Relaxed structures from a DFT study of an O vacancy near the interface of amorphous Al2O3 on amorphous InGaZn4O7

They can include metastable forms and reference structures, such as a clean host or a free molecule. Learned potentials proposed many of the starting structures, and made any amorphous part.

A reaction's end (Al52Ga11HIn11O154Zn44, charge +1), relaxed in r2SCAN:
273
Lattice="11 0 0 0 11 0 0 0 25.5228" pbc="T T T"
O 2.171 0.309 0.027
Zn 3.557 4.392 0.04
Al 3.612 1.343 0.06
Zn 0.556 1.332 0.216
O 5.511 3.894 0.178
O 8.558 7.75 0.187
Al 10.686 4.58 0.367
Zn 2.262 6.953 0.377
Zn 10.521 7.899 0.43
Zn 5.091 8.626 0.387
Ga 6.651 0.501 0.496
O 7.002 9.729 0.595
In 7.557 5.819 0.659
O 3.209 8.83 0.798
Zn 8.616 2.316 1.425
O 3.005 5.592 1.46
O 6.018 7.191 1.46
O 3.947 1.865 1.72
O 10.426 1.574 1.857
O 6.868 1.37 2.11
O 7.748 3.996 2.083
O 0.881 7.6 2.116
In 7.756 8.461 2.134
O 10.856 4.481 2.169
In 5.678 3.194 2.259
Zn 4.47 6.501 2.411
Zn 1.373 5.706 2.606
O 8.726 6.628 2.604
Zn 2.374 8.899 2.63
Zn 10.732 10.911 2.81
O 9.54 9.392 2.976
Ga 3.056 0.953 3.079
O 1.677 10.675 3.08
Zn 0.35 2.782 3.188
O 4.864 4.865 3.395
Zn 10.48 7.693 3.532
In 8.963 4.829 3.642
O 3.802 7.898 3.642
O 6.959 9.568 3.698
Zn 6.299 0.546 3.784
O 2.171 2.432 3.846
O 4.393 10.94 3.834
O 5.423 2.437 4.342
O 1.972 5.465 4.487
Zn 5.26 8.929 4.473
Ga 8.675 10.051 4.62
O 10.216 3.375 4.744
In 3.431 3.84 4.742
O 10.303 0.188 4.819
Zn 5.775 5.73 4.869
O 0.922 8.382 4.872
O 9.934 6.319 5.088
Zn 2.605 7.324 5.095
Zn 1.059 10.342 5.215
O 7.573 4.96 5.282
O 7.676 0.497 5.35
O 6.366 7.35 5.643
Zn 4.339 0.53 5.709
In 0.384 4.847 5.782
O 8.923 8.681 5.831
Zn 9.477 1.633 5.918
Ga 8.16 6.889 5.94
In 6.522 3.106 5.995
O 2.486 0.272 6.203
O 4.813 4.504 6.185
O 5.086 9.762 6.226
In 10.759 7.996 6.63
O 1.888 3.612 6.669
O 3.312 7.712 6.851
Zn 6.694 10.754 6.889
Zn 1.544 1.677 7.02
O 5.475 1.475 7.085
O 8.177 2.564 7.148
Zn 5.404 8.175 7.326
O 0.579 6.198 7.445
Zn 2.856 9.598 7.416
O 0.813 9.551 7.452
O 10.716 1.544 7.591
O 8.74 6.936 7.775
Zn 4.694 5.174 7.964
Zn 2.35 6.808 8.231
O 6.779 9.577 8.412
Ga 2.015 3.845 8.546
Zn 4.253 1.165 8.597
Zn 9.735 2.917 8.578
O 5.618 6.748 8.621
Zn 0.102 10.887 8.643
Zn 6.992 2.191 8.692
O 6.108 4.014 8.737
O 2.594 2.124 8.9
Zn 7.384 5.775 8.865
O 3.893 10.277 8.939
Zn 10.269 5.752 8.966
O 3.137 5.155 9.133
O 8.779 4.513 9.329
In 8.374 8.559 9.274
O 0.412 4.029 9.405
H 6.081 4.092 9.721
O 9.565 10.202 9.679
O 2.318 7.78 9.827
O 5.718 1.344 9.953
O 8.546 2.067 10.047
Zn 5.7 10.151 10.071
O 1.203 -0.001 10.274
O 10.41 7.181 10.267
O 7.516 7.092 10.488
Zn 5.499 7.059 10.582
In 2.866 9.61 10.712
Ga 8.571 0.4 10.811
In 2.181 1.721 11.006
Ga 8.415 3.702 11.104
Ga 1.07 7.289 11.051
Zn 3.591 5.195 11.229
O 6.565 3.922 11.341
O 4.767 8.741 11.256
O 7.243 10.264 11.267
Ga 5.409 2.411 11.412
Zn 0.45 4.419 11.381
Zn 10.816 10.041 11.437
O 3.748 3.236 11.501
O 3.559 0.329 11.795
O 9.631 4.937 11.82
Zn 8.984 6.943 11.789
O 1.76 5.791 12.005
O 1.208 8.832 12.047
O 9.761 0.458 12.19
O 0.738 2.681 12.158
O 9.413 8.669 12.641
Zn 6.276 5.414 12.695
O 8.438 2.669 12.844
Zn 4.8 7.74 12.981
Zn 7.755 9.59 13.016
O 5.667 1.608 13.131
Ga 10.18 2.018 13.139
Al 4.149 0.517 13.425
O 7.961 6.216 13.561
Zn 0.012 8.585 13.69
Zn 9.617 5.244 13.782
O 3.055 7.499 13.84
Zn 4.301 3.275 14.049
Al 1.991 6.066 14.003
Ga 7.112 2.483 14.101
O 6.347 8.313 14.099
Zn 1.579 2.668 14.152
O 2.71 4.424 14.202
O 0.2 6.653 14.169
O 3.209 1.662 14.261
O 6.154 4.127 14.273
O 4.239 9.966 14.325
O 0.224 1.217 14.377
O 10.479 3.692 14.383
O 7.215 10.623 14.589
O 1.259 9.598 14.824
Al 7.584 7.293 14.949
Al 2.88 8.889 14.923
Al 5.796 9.756 15.256
Al 0.379 10.979 15.535
O 7.796 1.9 15.727
O 9.084 7.796 15.803
Al 8.138 0.191 15.949
O 1.781 6.006 15.935
O 9.716 10.408 15.93
Al 5.883 4.786 16.036
O 4.33 5.703 15.991
Al 0.139 6.717 16.01
O 4.596 3.251 16.126
Al 10.739 3.759 16.103
Al 2.935 4.458 16.124
O 1.48 3.25 16.233
O 6.82 6.376 16.218
O 5.326 0.158 16.541
O 10.083 5.401 16.556
O 3.193 8.389 16.575
O 6.401 8.906 16.697
O 0.908 0.527 17.038
O 7.385 4.146 16.953
Al 9.729 8.957 16.956
Al 4.832 1.788 17.086
O 0.33 8.183 17.052
O 9.838 2.842 17.237
Al 3.526 6.499 17.412
Al 1.61 1.992 17.514
Al 7.947 2.517 17.519
Al 8.533 5.36 17.526
O 7.742 0.051 17.702
Al 6.428 7.462 17.795
Al 1.922 8.644 17.815
O 3.281 1.537 17.922
O 3.049 4.735 17.908
Al 6.088 10.256 17.972
O 6.154 2.335 18.192
O 5.036 6.545 18.43
O 7.789 6.602 18.557
O 2.427 7.198 18.625
O 9.463 9.428 18.655
O 2.216 10.032 18.825
O 1.085 2.939 18.906
O 8.769 1.911 19.109
Al 10.189 3.07 19.1
O 9.17 4.575 19.078
O 5.975 8.823 19.07
Al 8.938 0.147 19.237
Al 3.323 0.343 19.237
O 5.085 0.134 19.317
Al 2.499 4.182 19.465
Al 5.736 3.096 19.712
O 3.934 3.11 20.091
O 6.458 4.688 20.052
O 1.136 5.288 20.073
Al 8.188 5.617 20.148
Al 5.195 5.929 20.082
O 0.721 8.405 20.14
Al 9.993 8.502 20.056
O 10.67 0.249 20.255
Al 2.023 6.96 20.335
Al 1.18 10.137 20.413
O 9.333 6.99 20.468
O 3.571 5.582 20.637
Al 5.037 8.646 20.57
O 7.748 10.802 20.553
O 2.443 0.42 20.782
Al 6.096 0.345 20.852
O 10.535 3.027 20.94
O 3.305 8.341 20.983
O 5.895 2.068 21.143
O 5.856 7.16 21.19
Al 0.573 4.356 21.43
O 9.515 9.182 21.646
Al 10.741 1.425 21.667
O 5.298 9.987 21.665
Al 4.242 2.633 21.841
O 8.378 5.538 22.03
O 2.192 3.754 22.056
O 1.83 6.638 22.148
Al 9.028 7.29 22.193
Al 8.398 10.48 22.228
O 0.95 10.062 22.358
O 9.231 1.123 22.521
Al 3.285 5.335 22.51
Al 2.346 0.315 22.576
O 3.955 1.147 22.771
O 4.712 4.08 22.817
Al 2.97 8.07 22.756
O 1.061 1.609 22.943
O 6.836 0.321 23.012
O 10.795 4.799 22.98
O 7.633 7.927 23.017
Al 5.972 7.217 23.085
O 4.209 6.829 23.165
O 10.434 7.486 23.288
O 7.553 3.377 23.412
Al 8.96 4.575 23.352
Al 10.613 9.307 23.374
Al 5.066 10.572 23.39
O 3.253 9.849 23.502
Al 7.904 1.657 23.555
Al 0.821 6.353 23.669
Al 1.639 3.257 23.782
O 8.961 9.943 23.9
Al 6.036 4.213 24.001
O 2.281 5.089 24.101
O 5.756 8.866 24.106
O 6.528 5.877 24.219
O 1.942 7.859 24.242
Al 7.699 8.885 24.56
O 3.015 2.728 24.772
Al 2.12 9.565 25.025
O 5.045 0.417 25.093
O 0.397 3.159 25.13
O 9.076 4.732 25.143
O 0.295 9.534 25.093
O 8.034 1.476 25.285
O 0.35 6.144 25.448

A reaction's end (Al52Ga11HIn11O154Zn44, charge +1), relaxed in r2SCAN:
273
Lattice="11 0 0 0 11 0 0 0 25.5228" pbc="T T T"
O 2.187 0.318 0.017
Al 3.628 1.352 0.048
Zn 3.578 4.387 0.047
Zn 0.56 1.329 0.188
O 5.525 3.887 0.168
O 8.569 7.757 0.179
Al 10.687 4.582 0.348
Zn 2.286 6.936 0.329
Zn 10.529 7.904 0.431
Zn 5.097 8.638 0.38
Ga 6.652 0.501 0.515
O 7.01 9.731 0.588
In 7.568 5.823 0.658
O 3.212 8.827 0.784
Zn 8.626 2.31 1.414
O 2.999 5.598 1.443
O 6.017 7.202 1.437
O 3.967 1.873 1.708
O 10.431 1.559 1.829
O 6.886 1.361 2.128
O 7.768 3.987 2.058
O 10.855 4.474 2.141
O 0.864 7.607 2.099
In 7.75 8.456 2.128
In 5.718 3.191 2.266
Zn 4.468 6.519 2.381
Zn 1.354 5.71 2.567
O 8.7 6.606 2.578
Zn 2.364 8.88 2.604
Zn 10.694 10.899 2.779
Ga 3.062 0.95 3.041
O 9.541 9.361 2.984
O 1.674 10.674 3.038
Zn 0.336 2.779 3.163
O 4.878 4.869 3.315
Zn 10.481 7.67 3.52
In 8.948 4.816 3.633
O 3.798 7.908 3.623
O 6.96 9.588 3.67
O 2.162 2.414 3.814
O 4.402 10.982 3.839
Zn 6.326 0.622 3.861
O 5.503 2.502 4.386
O 1.951 5.464 4.442
Zn 5.258 8.971 4.426
In 3.431 3.844 4.639
Ga 8.658 10.01 4.63
O 10.204 3.372 4.705
O 10.3 0.168 4.801
Zn 5.758 5.741 4.817
O 0.947 8.399 4.854
O 9.954 6.329 5.048
Zn 2.618 7.295 5.073
Zn 1.094 10.354 5.074
O 7.574 5.005 5.277
O 7.673 0.423 5.393
O 6.371 7.376 5.556
Zn 4.3 0.521 5.713
In 0.376 4.831 5.739
Zn 9.434 1.561 5.927
Ga 8.148 6.856 5.916
O 8.925 8.658 5.866
O 4.644 4.658 6.077
O 2.438 0.202 6.202
In 6.46 3.233 6.166
O 5.059 9.745 6.216
O 1.813 3.55 6.642
In 10.792 7.987 6.588
O 3.269 7.705 6.843
Zn 6.644 10.756 6.935
Zn 1.492 1.623 6.984
O 5.406 1.442 7.061
O 8.214 2.485 7.143
Zn 5.338 8.097 7.183
O 0.57 6.168 7.422
Zn 2.842 9.588 7.43
O 10.704 1.464 7.622
O 0.831 9.392 7.644
O 8.703 6.846 7.751
Zn 4.66 5.087 7.955
O 6.238 4.031 8.2
Zn 2.308 6.818 8.231
Ga 1.94 3.798 8.489
O 5.573 6.73 8.519
O 6.759 9.584 8.477
Zn 4.222 1.188 8.578
Zn 9.691 2.864 8.556
Zn 0.065 10.829 8.661
Zn 6.984 2.333 8.758
Zn 7.291 5.611 8.824
O 2.548 2.102 8.905
Zn 10.22 5.73 8.909
O 3.881 10.281 8.976
O 3.088 5.098 9.09
In 8.41 8.495 9.136
O 0.377 4.019 9.399
O 8.777 4.478 9.359
O 9.502 10.165 9.712
O 5.671 1.445 9.942
O 2.414 7.651 9.917
O 8.516 2.063 10.084
Zn 5.684 10.304 10.08
O 10.39 7.172 10.214
Zn 5.587 7.522 10.221
O 1.171 10.956 10.293
O 7.495 7.096 10.424
In 2.833 9.579 10.718
Ga 8.525 0.39 10.826
In 2.148 1.679 10.997
Ga 1.025 7.275 11.035
Ga 8.386 3.717 11.11
Zn 3.219 5.019 11.084
O 4.743 8.743 11.325
Ga 5.418 2.532 11.392
O 6.561 4.015 11.372
Zn 0.343 4.389 11.355
Zn 10.764 10.014 11.435
O 7.125 10.395 11.372
O 3.704 3.227 11.505
Zn 8.946 6.967 11.745
O 3.53 0.301 11.791
O 9.579 4.979 11.842
O 1.672 5.771 12.022
O 1.167 8.805 12.035
O 0.716 2.673 12.141
O 9.731 0.443 12.202
H 5.023 6.116 12.298
O 9.386 8.668 12.638
Zn 6.441 5.358 12.838
O 8.437 2.685 12.864
Zn 4.812 7.759 13.034
Zn 7.742 9.615 13.031
O 5.636 1.667 13.116
Ga 10.168 2.006 13.132
Al 4.143 0.532 13.403
O 8 6.258 13.617
Zn 10.992 8.589 13.694
Zn 9.66 5.285 13.8
O 3.04 7.513 13.845
Al 1.994 6.074 14.038
Ga 7.115 2.446 14.116
Zn 1.568 2.693 14.144
Zn 4.311 3.258 14.088
O 6.358 8.337 14.121
O 3.186 1.662 14.247
O 2.726 4.434 14.207
O 0.21 6.675 14.2
O 6.185 4.094 14.345
O 4.242 9.986 14.325
O 0.212 1.237 14.383
O 10.513 3.719 14.383
O 7.204 10.664 14.602
O 1.25 9.614 14.808
Al 2.874 8.912 14.918
Al 7.592 7.333 14.995
Al 5.792 9.782 15.273
Al 0.381 10.994 15.531
O 7.811 1.909 15.751
O 9.097 7.814 15.834
O 9.721 10.419 15.934
Al 8.143 0.2 15.968
O 4.34 5.701 16
O 1.794 6.009 15.956
Al 0.154 6.73 16.038
O 4.583 3.247 16.149
Al 10.751 3.769 16.109
Al 2.947 4.451 16.139
Al 5.896 4.789 16.073
O 1.491 3.253 16.243
O 6.819 6.388 16.234
O 5.326 0.162 16.56
O 10.097 5.412 16.573
O 3.2 8.412 16.568
O 6.424 8.919 16.702
O 0.919 0.527 17.036
O 7.395 4.16 16.987
Al 9.749 8.978 16.973
Al 4.835 1.789 17.111
O 0.348 8.204 17.062
O 9.85 2.856 17.246
Al 3.532 6.497 17.418
Al 1.615 1.993 17.523
Al 7.958 2.529 17.534
Al 8.552 5.369 17.547
O 7.75 0.057 17.718
Al 6.435 7.472 17.806
Al 1.942 8.663 17.818
O 3.284 1.54 17.939
O 3.058 4.739 17.921
Al 6.1 10.265 17.988
O 6.163 2.342 18.202
O 5.044 6.548 18.433
O 7.798 6.613 18.569
O 2.438 7.211 18.624
O 9.477 9.441 18.667
O 2.229 10.044 18.835
O 1.094 2.941 18.915
O 8.78 1.921 19.117
Al 10.201 3.079 19.11
O 9.184 4.586 19.095
O 5.976 8.828 19.073
Al 8.95 0.158 19.25
O 5.1 0.147 19.331
Al 3.337 0.351 19.255
Al 2.509 4.186 19.478
Al 5.747 3.102 19.722
O 3.945 3.112 20.099
O 6.465 4.696 20.056
O 1.141 5.298 20.067
Al 5.201 5.934 20.087
O 0.732 8.415 20.142
Al 10.005 8.51 20.064
Al 8.194 5.628 20.158
O 10.68 0.261 20.26
Al 2.028 6.967 20.332
Al 1.189 10.147 20.421
O 9.347 6.997 20.473
O 3.576 5.587 20.637
Al 5.04 8.651 20.573
O 7.757 10.807 20.556
O 2.451 0.429 20.792
Al 6.11 0.354 20.876
O 10.541 3.037 20.948
O 3.309 8.346 20.98
O 5.909 2.079 21.153
O 5.86 7.166 21.191
Al 0.577 4.372 21.428
O 9.526 9.193 21.648
Al 10.749 1.435 21.674
O 5.298 9.99 21.667
Al 4.257 2.639 21.848
O 8.374 5.552 22.031
O 2.193 3.766 22.053
O 1.833 6.643 22.142
Al 9.032 7.302 22.196
Al 8.408 10.487 22.23
O 0.957 10.07 22.361
O 9.238 1.132 22.524
Al 3.29 5.343 22.512
Al 2.356 0.322 22.584
O 3.966 1.154 22.777
O 4.718 4.091 22.816
Al 2.972 8.079 22.751
O 1.071 1.616 22.947
O 6.84 0.328 22.996
O 10.793 4.819 22.971
O 7.636 7.942 23.012
Al 5.976 7.226 23.087
O 4.211 6.84 23.165
Al 8.961 4.582 23.343
O 10.436 7.5 23.288
O 7.558 3.382 23.401
Al 10.62 9.318 23.378
Al 5.073 10.571 23.393
O 3.26 9.854 23.499
Al 7.904 1.663 23.553
Al 0.816 6.361 23.659
Al 1.649 3.267 23.779
O 8.968 9.954 23.901
Al 6.045 4.22 23.999
O 2.289 5.099 24.1
O 5.76 8.874 24.101
O 6.533 5.885 24.215
O 1.935 7.874 24.227
Al 7.707 8.892 24.56
O 3.024 2.737 24.765
Al 2.125 9.572 25.021
O 5.056 0.416 25.093
O 0.398 3.161 25.111
O 9.079 4.738 25.128
O 0.301 9.552 25.096
O 8.023 1.477 25.281
O 0.354 6.148 25.436

A reaction's end (Al52Ga11HIn11O154Zn44, charge +1), relaxed in r2SCAN:
273
Lattice="11 0 0 0 11 0 0 0 25.5228" pbc="T T T"
O 2.191 0.321 0.016
Al 3.632 1.354 0.042
Zn 3.579 4.386 0.049
Zn 0.562 1.326 0.197
O 5.523 3.879 0.168
O 8.573 7.766 0.187
Al 10.692 4.581 0.346
Zn 2.289 6.942 0.332
Zn 10.531 7.903 0.421
Zn 5.097 8.645 0.38
Ga 6.656 0.506 0.512
O 7.013 9.735 0.594
In 7.573 5.83 0.657
O 3.213 8.833 0.787
Zn 8.625 2.314 1.416
O 2.996 5.599 1.444
O 6.017 7.208 1.437
O 3.97 1.876 1.701
O 10.426 1.558 1.834
O 6.889 1.357 2.127
O 7.765 3.991 2.053
O 10.854 4.479 2.138
O 0.859 7.614 2.095
In 7.739 8.461 2.138
In 5.719 3.192 2.269
Zn 4.468 6.521 2.378
Zn 1.349 5.716 2.565
O 8.693 6.607 2.571
Zn 2.359 8.889 2.606
Zn 10.667 10.902 2.792
Ga 3.057 0.959 3.028
O 9.522 9.358 3.019
O 1.661 10.688 3.025
Zn 0.326 2.788 3.163
O 4.875 4.873 3.312
Zn 10.474 7.665 3.506
In 8.932 4.822 3.632
O 3.796 7.911 3.618
O 6.947 9.569 3.703
O 2.156 2.423 3.8
O 4.386 10.986 3.839
Zn 6.316 0.619 3.858
O 5.527 2.494 4.371
O 1.928 5.483 4.448
Zn 5.241 8.964 4.463
In 3.405 3.86 4.633
O 10.19 3.389 4.697
Ga 8.643 10.003 4.665
O 10.287 0.164 4.819
Zn 5.754 5.75 4.818
O 0.958 8.429 4.834
O 9.925 6.367 5.05
Zn 1.107 10.393 5.046
Zn 2.626 7.306 5.074
O 7.569 5.011 5.277
O 7.662 0.43 5.401
O 6.354 7.372 5.615
Zn 4.268 0.537 5.706
In 0.348 4.839 5.745
Ga 8.136 6.846 5.944
Zn 9.43 1.551 5.962
O 4.652 4.643 6.043
O 8.897 8.682 5.958
O 2.413 0.215 6.214
In 6.46 3.221 6.162
O 4.993 9.742 6.237
O 1.782 3.566 6.645
In 10.808 8.04 6.554
O 3.263 7.705 6.846
Zn 6.588 10.785 6.913
O 5.376 1.449 7.047
Zn 1.498 1.652 7.018
O 8.22 2.499 7.167
Zn 5.359 8.104 7.262
O 0.46 6.196 7.406
Zn 2.875 9.595 7.416
O 10.7 1.453 7.632
O 0.864 9.349 7.71
O 8.588 6.813 7.804
Zn 4.62 5.062 7.914
O 6.206 4.025 8.178
Zn 2.193 6.809 8.153
O 6.699 9.556 8.404
Ga 1.957 3.835 8.514
Zn 4.258 1.188 8.62
Zn 9.704 2.874 8.586
O 5.51 6.719 8.641
Zn 0.1 10.834 8.664
Zn 6.995 2.372 8.792
O 2.573 2.125 8.9
O 3.041 5.2 8.95
Zn 7.192 5.611 8.854
Zn 10.184 5.722 8.937
In 8.379 8.548 9.009
O 3.872 10.281 9.001
O 0.349 4.001 9.385
O 8.711 4.516 9.396
O 9.493 10.16 9.666
O 2.497 7.671 9.879
O 5.711 1.429 9.956
O 8.537 2.073 10.107
Zn 4.396 7.087 10.134
Zn 5.655 10.107 10.075
O 10.506 7.127 10.245
O 1.161 0 10.322
O 7.606 7.213 10.504
Ga 8.494 0.371 10.79
In 2.817 9.653 10.766
H 6.827 7.649 10.885
In 2.185 1.734 10.991
Ga 8.402 3.733 11.143
Ga 1.145 7.217 11.06
O 4.724 8.622 11.269
O 7.133 10.306 11.317
Ga 5.422 2.509 11.405
O 6.58 3.984 11.413
Zn 0.433 4.409 11.35
Zn 10.738 9.97 11.395
O 3.724 3.226 11.536
O 3.552 0.333 11.81
O 9.64 4.97 11.843
Zn 9.12 6.95 11.794
O 1.197 8.8 11.995
O 0.719 2.668 12.134
Zn 3.689 5.086 12.113
O 1.724 5.757 12.092
O 9.696 0.405 12.173
O 9.424 8.684 12.635
Zn 6.276 5.379 12.82
O 8.496 2.714 12.906
Zn 4.811 7.529 12.963
Zn 7.749 9.594 13.018
Ga 10.192 1.95 13.076
O 5.664 1.65 13.152
Al 4.149 0.537 13.432
O 7.97 6.221 13.585
Zn 0.035 8.63 13.685
Zn 9.59 5.207 13.808
O 3.017 7.507 13.852
Ga 7.149 2.457 14.127
Zn 1.562 2.71 14.134
O 2.805 4.476 14.138
Al 1.923 6.095 14.052
O 6.338 8.303 14.088
Zn 4.368 3.188 14.184
O 0.166 6.724 14.185
O 3.178 1.663 14.273
O 4.243 9.995 14.339
O 0.207 1.235 14.369
O 10.625 3.777 14.397
O 6.209 4.085 14.374
O 7.226 10.622 14.6
O 1.28 9.637 14.807
Al 2.896 8.907 14.915
Al 7.585 7.305 14.965
Al 5.798 9.749 15.245
Al 0.39 0.004 15.53
O 7.829 1.891 15.761
O 9.084 7.814 15.828
O 1.725 5.951 15.914
O 9.735 10.419 15.937
Al 8.146 0.179 15.969
O 4.343 5.717 16.015
Al 0.103 6.751 16.009
Al 10.809 3.82 16.124
Al 2.958 4.481 16.146
Al 5.908 4.796 16.085
O 1.546 3.256 16.229
O 4.598 3.26 16.195
O 6.832 6.385 16.24
O 5.349 0.167 16.55
O 10.086 5.432 16.589
O 3.198 8.383 16.568
O 6.389 8.9 16.695
O 0.929 0.545 17.032
O 7.404 4.158 16.995
O 0.347 8.204 17.048
Al 9.745 8.977 16.969
Al 4.862 1.781 17.132
O 9.885 2.889 17.233
Al 3.572 6.517 17.45
Al 1.645 2 17.514
Al 7.99 2.537 17.523
Al 8.559 5.365 17.56
O 7.76 0.01 17.716
Al 6.455 7.469 17.81
Al 1.936 8.654 17.811
O 3.303 1.534 17.944
O 3.06 4.769 17.925
Al 6.101 10.25 17.974
O 6.194 2.331 18.215
O 5.071 6.545 18.454
O 7.812 6.611 18.58
O 2.449 7.216 18.632
O 9.493 9.426 18.67
O 2.224 10.038 18.825
O 1.117 2.951 18.903
O 8.816 1.9 19.08
Al 10.225 3.076 19.097
O 9.188 4.572 19.105
O 5.997 8.824 19.079
Al 8.959 0.14 19.241
Al 3.34 0.336 19.249
O 5.102 0.134 19.32
Al 2.522 4.194 19.479
Al 5.765 3.102 19.726
O 3.961 3.123 20.094
O 6.481 4.692 20.069
O 1.151 5.3 20.071
Al 5.218 5.929 20.107
Al 10.015 8.499 20.069
Al 8.207 5.621 20.168
O 0.742 8.409 20.15
O 10.688 0.251 20.261
Al 2.037 6.969 20.338
Al 1.194 10.142 20.419
O 9.365 6.984 20.484
O 3.586 5.591 20.643
Al 5.055 8.648 20.576
O 7.768 10.813 20.555
O 2.461 0.419 20.788
Al 6.115 0.349 20.858
O 10.557 3.028 20.936
O 3.323 8.347 20.983
O 5.913 2.071 21.152
O 5.872 7.167 21.204
Al 0.585 4.366 21.425
O 9.527 9.188 21.649
Al 10.756 1.429 21.669
O 5.31 9.992 21.665
Al 4.261 2.64 21.844
O 8.377 5.55 22.04
O 2.203 3.763 22.051
O 1.843 6.645 22.146
Al 9.038 7.299 22.203
Al 8.414 10.489 22.229
O 0.964 10.068 22.362
O 9.245 1.134 22.523
Al 3.297 5.343 22.515
Al 2.363 0.32 22.581
O 3.97 1.155 22.774
O 4.726 4.091 22.814
Al 2.982 8.08 22.754
O 1.077 1.614 22.941
O 6.85 0.325 23.004
O 10.801 4.811 22.968
O 7.644 7.938 23.025
Al 5.984 7.226 23.097
O 4.218 6.839 23.172
Al 8.968 4.578 23.346
O 10.443 7.499 23.293
O 7.563 3.381 23.404
Al 10.626 9.318 23.379
Al 5.082 10.575 23.39
O 3.268 9.855 23.499
Al 7.912 1.662 23.555
Al 0.825 6.359 23.66
Al 1.651 3.264 23.776
O 8.976 9.955 23.901
Al 6.049 4.217 24.003
O 2.292 5.098 24.099
O 5.767 8.877 24.103
O 6.536 5.883 24.224
O 1.942 7.876 24.229
Al 7.713 8.898 24.565
O 3.027 2.738 24.76
Al 2.13 9.576 25.02
O 5.06 0.418 25.09
O 0.401 3.157 25.112
O 9.085 4.741 25.128
O 0.306 9.554 25.096
O 8.033 1.478 25.282
O 0.36 6.147 25.435
